Relaxed structures: C2/c Y2SiO5(10-1) on I41/amd HfSiO4(100)

1 cell of Y2SiO5(10-1) on 2 of HfSiO4(100), with [010] along [010]; the film is strained by −2.2% and −4.5% in the plane and +2.2% along its normal. The learned potential PET-MAD placed the film on the substrate, for up to three pairs of terminations. DFT then relaxed up to 6 Å on each side of the interface, with the rest of the substrate held and the rest of the film rigid, and the same atoms of each slab alone.

The strained slab of C2/c Y2SiO5(10-1) alone (80 O, 16 Si and 32 Y atoms), relaxed in r2SCAN+rVV10:
128
Lattice="0 6.557 0 -11.925 0 0 0 0 34.56" pbc="T T F"
O -7.569 2.093 6.917
O -1.602 4.464 6.913
O -0.615 0.436 7.475
O -6.579 6.122 7.473
Y -0.707 2.632 7.647
Y -6.674 3.926 7.648
Si -7.172 0.996 8.018
Si -1.208 5.561 8.016
O -10.706 2.398 8.386
O -4.747 4.158 8.383
Y -10.509 0.242 8.83
O -5.885 1.618 8.848
O -11.848 4.936 8.847
Y -4.546 6.313 8.827
O -8.347 0.688 9.102
O -2.385 5.866 9.099
O -1.169 2.601 9.789
O -7.132 3.958 9.79
O -3.561 1.443 10.241
O -9.524 5.112 10.243
Y -5.034 3.194 10.338
Y -10.995 3.36 10.34
O -10.69 1.067 10.792
O -4.726 5.489 10.79
Si -2.272 2.192 10.88
Si -8.234 4.365 10.882
Y -8.543 0.793 11.401
Y -2.581 5.764 11.399
O -8.833 3.03 11.584
O -2.874 3.527 11.581
O -1.727 1.218 12.053
O -6.448 1.312 12.069
O -0.492 5.243 12.078
O -7.691 5.34 12.055
O -11.347 2.965 12.675
O -5.393 3.594 12.675
Y -11.596 0.731 12.761
Y -5.632 5.825 12.757
Si -5.997 2.24 13.326
Si -0.034 4.314 13.331
O -9.483 0.985 13.458
O -3.518 5.571 13.458
Y -9.24 3.232 13.913
Y -3.275 3.325 13.913
O -4.716 1.548 14.031
O -10.68 5.02 14.03
O -7.139 2.567 14.393
O -1.171 3.964 14.397
O -11.904 0.708 14.989
O -5.949 5.869 14.985
O -2.402 1.726 15.35
O -8.364 4.809 15.355
Y -9.803 0.042 15.47
Y -3.845 6.51 15.472
O -9.557 2.286 15.925
O -3.598 4.265 15.926
Si -1.12 1.038 16.057
Si -7.084 5.517 16.053
Y -7.451 2.526 16.642
Y -1.497 4.023 16.647
O -7.698 0.288 16.753
O -1.747 6.266 16.755
O -5.378 2.005 17.293
O -0.655 2.015 17.265
O -11.352 4.546 17.292
O -6.629 4.546 17.268
O -10.263 0.292 17.812
O -4.311 6.263 17.813
Y -10.512 2.536 17.916
Y -4.558 4.024 17.921
Si -4.927 1.035 18.51
Si -10.891 5.519 18.505
O -8.411 2.293 18.637
O -2.451 4.263 18.638
Y -8.169 0.046 19.092
Y -2.208 6.51 19.093
O -3.648 1.742 19.21
O -9.61 4.826 19.21
O -6.065 0.685 19.576
O -0.108 5.845 19.572
O -10.843 2.59 20.164
O -4.873 3.986 20.168
O -1.332 1.531 20.534
O -7.296 5.005 20.529
Y -2.772 3.32 20.65
Y -8.738 3.232 20.651
O -8.492 0.986 21.105
O -2.526 5.564 21.105
Si -0.053 2.239 21.233
Si -6.014 4.316 21.236
Y -6.391 0.744 21.826
Y -0.42 5.805 21.821
O -6.64 2.988 21.934
O -0.666 3.567 21.932
O -4.321 1.238 22.496
O -11.513 1.286 22.464
O -10.282 5.317 22.508
O -5.555 5.268 22.471
O -9.155 3.012 22.991
O -3.19 3.54 22.989
Y -9.444 0.777 23.171
Y -3.477 5.779 23.164
Si -3.792 2.205 23.681
Si -9.756 4.345 23.689
O -7.297 1.05 23.798
O -1.331 5.497 23.795
O -2.511 1.448 24.324
Y -1.044 3.2 24.26
Y -7.007 3.35 24.262
O -8.476 5.096 24.34
O -4.893 2.605 24.774
O -10.857 3.94 24.779
O -9.655 0.682 25.465
O -3.692 5.871 25.462
O -0.19 1.616 25.727
O -6.15 4.936 25.724
Y -7.493 0.233 25.762
Y -1.532 6.316 25.758
O -7.265 2.381 26.217
O -1.308 4.169 26.215
Si -10.824 1.003 26.555
Si -4.861 5.549 26.552
Y -5.322 2.605 26.916
Y -11.291 3.945 26.918
O -5.454 0.418 27.111
O -11.417 6.133 27.109
O -10.409 2.101 27.648
O -4.445 4.45 27.643

The interface (24 Hf, 176 O, 40 Si and 32 Y atoms), relaxed in r2SCAN+rVV10:
272
Lattice="0 6.557 0 -11.925 0 0 0 0 53.76" pbc="T T F"
O -6.214 0.001 6.772
O -0.252 0.001 6.772
O -7.203 3.277 6.772
O -1.241 3.277 6.772
O -8.563 1.182 7.825
O -2.6 1.182 7.825
O -10.816 2.094 7.824
O -4.853 2.094 7.824
Si -5.999 3.277 7.829
Si -0.037 3.277 7.829
O -10.817 4.462 7.823
O -4.854 4.462 7.823
O -8.564 5.371 7.823
O -2.601 5.371 7.823
Si -7.418 6.555 7.829
Si -1.455 6.555 7.829
Hf -8.875 3.277 8.006
Hf -2.912 3.277 8.006
Hf -10.506 6.556 8.006
Hf -4.543 6.556 8.006
O -6.978 3.279 9.178
O -1.015 3.279 9.178
O -6.438 6.555 9.177
O -0.475 6.555 9.177
O -9.338 3.279 10.025
O -3.375 3.279 10.025
O -10.043 6.555 10.026
O -4.08 6.555 10.026
Hf -5.984 0 11.229
Hf -0.022 0 11.229
O -7.882 1.214 11.241
O -1.919 1.214 11.241
O -11.498 2.063 11.241
O -5.535 2.063 11.241
Si -10.425 3.277 11.238
Hf -7.432 3.279 11.229
Si -4.463 3.277 11.238
Hf -1.469 3.279 11.229
O -11.497 4.492 11.242
O -5.534 4.492 11.242
O -7.881 5.342 11.241
O -1.919 5.342 11.241
Si -8.953 6.556 11.237
Si -2.991 6.556 11.237
O -10.021 0 12.452
O -4.058 0 12.452
O -9.358 3.279 12.452
O -3.395 3.279 12.452
O -6.376 0 13.304
O -0.414 0 13.304
O -7.039 3.279 13.304
O -1.077 3.279 13.304
Hf -10.434 0 14.518
Si -7.453 0 14.518
Hf -4.472 0 14.518
Si -1.491 0 14.518
O -8.53 1.213 14.518
O -2.567 1.213 14.518
O -10.848 2.065 14.518
O -4.886 2.065 14.518
Hf -8.944 3.279 14.518
Si -5.963 3.279 14.518
Hf -2.981 3.279 14.518
Si 0 3.279 14.518
O -10.848 4.492 14.518
O -4.886 4.492 14.518
O -8.53 5.344 14.518
O -2.567 5.344 14.518
O -6.376 0 15.731
O -0.414 0 15.731
O -7.039 3.279 15.731
O -1.077 3.279 15.731
O -10.021 0 16.583
O -4.058 0 16.583
O -9.358 3.279 16.583
O -3.395 3.279 16.583
Si -8.944 0 17.796
Hf -5.963 0 17.796
Si -2.981 0 17.796
Hf 0 0 17.796
O -7.867 1.213 17.796
O -1.904 1.213 17.796
O -11.511 2.065 17.796
O -5.549 2.065 17.796
Si -10.434 3.279 17.796
Hf -7.453 3.279 17.796
Si -4.472 3.279 17.796
Hf -1.491 3.279 17.796
O -11.511 4.492 17.796
O -5.549 4.492 17.796
O -7.867 5.344 17.796
O -1.904 5.344 17.796
O -10.021 0 19.009
O -4.058 0 19.009
O -9.358 3.279 19.009
O -3.395 3.279 19.009
O -6.376 0 19.861
O -0.414 0 19.861
O -7.039 3.279 19.861
O -1.077 3.279 19.861
O -2.574 1.215 21.049
O -8.537 5.342 21.049
Hf -10.424 0.001 21.085
Hf -4.461 -0.001 21.085
Si -1.504 0.004 21.052
O -8.531 1.212 21.059
O -10.87 2.066 21.095
O -4.913 2.06 21.097
Hf -8.951 3.278 21.073
Si -5.99 3.278 21.104
Hf -2.989 3.279 21.073
Si -0.028 3.279 21.104
O -10.876 4.497 21.097
O -4.907 4.492 21.095
O -2.568 5.345 21.059
Si -7.466 6.553 21.052
O -0.438 0.024 22.281
O -7.088 3.283 22.306
O -1.126 3.274 22.306
O -6.401 6.533 22.281
O -4.005 0.013 23.144
O -9.378 3.279 23.119
O -3.415 3.279 23.119
O -9.967 6.544 23.145
O -5.627 2.05 24.238
O -11.59 4.507 24.238
Hf -0.044 0.004 24.274
O -11.623 2.096 24.29
Si -10.514 3.293 24.27
Si -4.551 3.265 24.27
O -5.661 4.461 24.291
Hf -6.006 6.554 24.275
Si -9.079 0.013 24.538
Hf -7.53 3.265 24.459
Hf -1.568 3.292 24.459
Si -3.117 6.544 24.538
O -7.919 1.188 24.553
O -1.957 5.37 24.553
O -1.966 1.179 24.668
O -7.928 5.379 24.668
O -10.35 0.074 25.535
O -9.501 3.274 25.522
O -3.539 3.283 25.523
O -4.388 6.485 25.535
O -6.813 3.131 26.508
O -0.851 3.426 26.508
Y -10.449 3.132 27.534
Y -4.487 3.425 27.535
O -8.87 1.599 27.706
O -2.908 4.957 27.707
Si -7.416 2.268 27.81
Si -1.454 4.29 27.809
O -3.593 1.528 27.858
O -9.555 5.029 27.856
O -6.403 1.058 28.207
O -0.441 5.501 28.206
Y -1.653 0.919 28.394
Y -7.616 5.64 28.394
O -1.426 3.162 28.973
O -7.389 3.396 28.973
O -11.431 1.358 29.069
O -5.469 5.2 29.07
Y -4.622 0.698 29.618
Y -10.584 5.859 29.616
O -4.509 2.934 29.871
O -10.47 3.624 29.868
O -2.511 0.89 30.379
Si -11.06 2.217 30.419
Si -5.099 4.341 30.42
O -8.474 5.669 30.379
O -9.75 1.504 31.047
Y -2.389 3.208 30.979
Y -8.35 3.351 30.98
O -3.787 5.056 31.045
O -0.305 2.393 31.474
O -6.268 4.168 31.476
O -4.995 0.732 31.97
O -10.957 5.823 31.966
O -7.412 1.756 32.371
O -1.45 4.806 32.366
Y -2.886 0.044 32.483
Y -8.852 6.513 32.485
O -2.639 2.289 32.939
O -8.605 4.268 32.939
Si -6.127 1.04 33.07
Si -0.166 5.52 33.066
Y -0.533 2.529 33.655
Y -6.504 4.026 33.66
O -0.78 0.291 33.766
O -6.754 6.269 33.768
O -10.385 2.008 34.306
O -5.662 2.018 34.278
O -11.636 4.549 34.281
O -4.434 4.549 34.305
O -3.346 0.295 34.826
O -9.319 6.266 34.826
Y -3.595 2.539 34.929
Y -9.565 4.027 34.934
Si -9.934 1.038 35.523
Si -3.973 5.522 35.518
O -1.494 2.296 35.65
O -7.459 4.266 35.651
Y -1.251 0.049 36.106
Y -7.216 6.513 36.106
O -8.656 1.745 36.223
O -2.692 4.829 36.223
O -11.072 0.688 36.59
O -5.115 5.848 36.585
O -3.925 2.593 37.177
O -9.88 3.989 37.181
O -6.34 1.534 37.547
O -0.379 5.008 37.543
Y -1.821 3.235 37.664
Y -7.779 3.323 37.663
O -1.574 0.989 38.118
O -7.533 5.567 38.118
Si -5.06 2.242 38.246
Si -11.021 4.319 38.25
Y -11.398 0.747 38.839
Y -5.427 5.808 38.835
O -11.648 2.991 38.948
O -5.674 3.57 38.945
O -9.328 1.27 39.484
O -4.604 1.271 39.461
O -10.556 5.296 39.458
O -3.354 5.287 39.485
O -2.287 2.987 40.006
O -8.239 3.574 40.005
Y -2.534 0.749 40.113
Y -8.488 5.818 40.108
Si -8.867 2.243 40.698
Si -2.903 4.316 40.703
O -0.427 0.988 40.83
O -6.387 5.574 40.83
Y -0.184 3.235 41.285
Y -6.145 3.328 41.285
O -7.585 1.55 41.403
O -1.624 5.023 41.402
O -10.001 2.565 41.788
O -4.037 3.996 41.792
O -2.739 0.872 42.315
O -8.7 5.701 42.309
O -5.232 1.745 42.681
O -11.198 4.827 42.657
Y -0.667 0.076 42.782
Y -6.628 6.49 42.78
Si -3.938 1.038 43.331
Si -9.903 5.519 43.317
O -0.535 2.363 43.432
O -6.511 4.206 43.43
O -10.434 0.381 43.886
O -4.47 6.172 43.886
Y -10.32 2.574 44.164
Y -4.376 3.973 44.164
O -3.621 1.871 44.699
O -9.589 4.679 44.68
O -7.065 0.058 44.92
O -1.11 6.52 44.926
O -2.439 4.265 45.424
Y -1.458 2.212 45.451
O -8.393 2.302 45.461
Y -7.434 4.369 45.458
O -11.333 1.935 46.016
O -5.381 4.616 46.017
Si -7.711 0.98 46.145
Si -1.755 5.573 46.132
Y -10.813 6.396 46.146
Y -4.846 0.153 46.157
O -2.778 0.07 46.826
O -8.736 6.456 46.804
O -6.412 1.375 47.008
O -0.449 5.145 46.972

The strained slab of C2/c Y2SiO5(10-1) alone (80 O, 16 Si and 32 Y atoms), relaxed in r2SCAN+rVV10:
128
Lattice="0 6.557 0 -11.925 0 0 0 0 33.6" pbc="T T F"
O -8.595 1.859 6.725
O -2.633 4.678 6.706
O -0.303 3.201 6.87
O -6.263 3.34 6.86
Y -10.156 3.124 7.517
Y -4.197 3.428 7.517
Si -7.287 2.292 7.561
Si -1.328 4.263 7.554
O -3.652 1.341 7.665
O -9.618 5.212 7.661
Y -1.604 1.082 8.213
Y -7.572 5.486 8.217
O -0.635 5.573 8.25
O -6.593 0.987 8.268
O -7.929 3.247 8.759
O -1.972 3.319 8.76
O -11.374 1.404 8.984
O -5.415 5.148 8.977
Y -4.654 0.691 9.514
Y -10.624 5.86 9.51
O -4.564 2.889 9.796
O -10.525 3.666 9.79
O -2.528 0.919 10.248
O -8.498 5.644 10.246
Si -11.059 2.243 10.349
Si -5.099 4.315 10.346
Y -2.414 3.202 10.9
Y -8.373 3.358 10.9
O -9.764 1.544 11.007
O -3.803 5.022 10.995
O -0.34 2.412 11.358
O -6.302 4.154 11.36
O -5 0.718 11.889
O -10.964 5.837 11.883
O -7.419 1.76 12.289
O -1.459 4.804 12.286
Y -2.894 0.045 12.393
Y -8.86 6.514 12.395
O -2.648 2.29 12.848
O -8.613 4.269 12.849
Si -6.136 1.041 12.98
Si -0.174 5.521 12.976
Y -0.542 2.53 13.565
Y -6.512 4.026 13.57
O -0.788 0.292 13.676
O -6.762 6.27 13.678
O -10.394 2.009 14.216
O -5.67 2.019 14.188
O -4.442 4.55 14.215
O -11.644 4.55 14.191
O -3.354 0.296 14.736
O -9.327 6.267 14.736
Y -3.603 2.54 14.838
Y -9.573 4.028 14.844
Si -9.943 1.039 15.433
Si -3.981 5.522 15.428
O -1.502 2.297 15.56
O -7.467 4.267 15.561
Y -1.259 0.05 16.015
Y -7.224 6.514 16.016
O -8.664 1.746 16.133
O -2.7 4.83 16.133
O -11.08 0.689 16.499
O -5.123 5.849 16.495
O -3.933 2.594 17.087
O -9.889 3.99 17.091
O -6.348 1.535 17.457
O -0.387 5.008 17.453
Y -1.829 3.236 17.574
Y -7.788 3.324 17.573
O -1.582 0.99 18.028
O -7.541 5.568 18.028
Si -5.068 2.243 18.155
Si -11.029 4.32 18.159
Y -11.406 0.748 18.749
Y -5.435 5.809 18.744
O -11.656 2.992 18.858
O -5.682 3.571 18.855
O -9.336 1.271 19.394
O -4.613 1.272 19.37
O -10.564 5.297 19.367
O -3.362 5.288 19.395
O -2.296 2.988 19.916
O -8.248 3.574 19.915
Y -2.542 0.75 20.023
Y -8.497 5.819 20.018
Si -8.875 2.244 20.608
Si -2.911 4.317 20.612
O -0.436 0.989 20.74
O -6.396 5.575 20.739
Y -0.193 3.235 21.195
Y -6.153 3.328 21.195
O -7.594 1.551 21.312
O -1.633 5.024 21.312
O -10.009 2.566 21.698
O -4.046 3.997 21.702
O -2.747 0.873 22.225
O -8.709 5.702 22.218
O -5.241 1.746 22.59
O -11.206 4.828 22.567
Y -0.676 0.077 22.692
Y -6.636 6.49 22.69
Si -3.946 1.039 23.241
Si -9.911 5.52 23.227
O -0.543 2.363 23.342
O -6.519 4.207 23.34
O -10.442 0.382 23.796
O -4.478 6.173 23.796
Y -10.329 2.574 24.074
Y -4.384 3.974 24.073
O -3.63 1.872 24.609
O -9.598 4.68 24.59
O -7.073 0.059 24.83
O -1.119 6.52 24.835
O -2.448 4.266 25.334
Y -1.466 2.213 25.361
O -8.401 2.303 25.37
Y -7.443 4.37 25.367
O -11.341 1.936 25.926
O -5.39 4.617 25.927
Si -1.763 5.574 26.042
Y -4.854 0.153 26.067
Si -7.719 0.981 26.054
Y -10.822 6.396 26.056
O -2.787 0.071 26.736
O -8.745 6.457 26.713
O -6.42 1.375 26.918
O -0.457 5.146 26.882
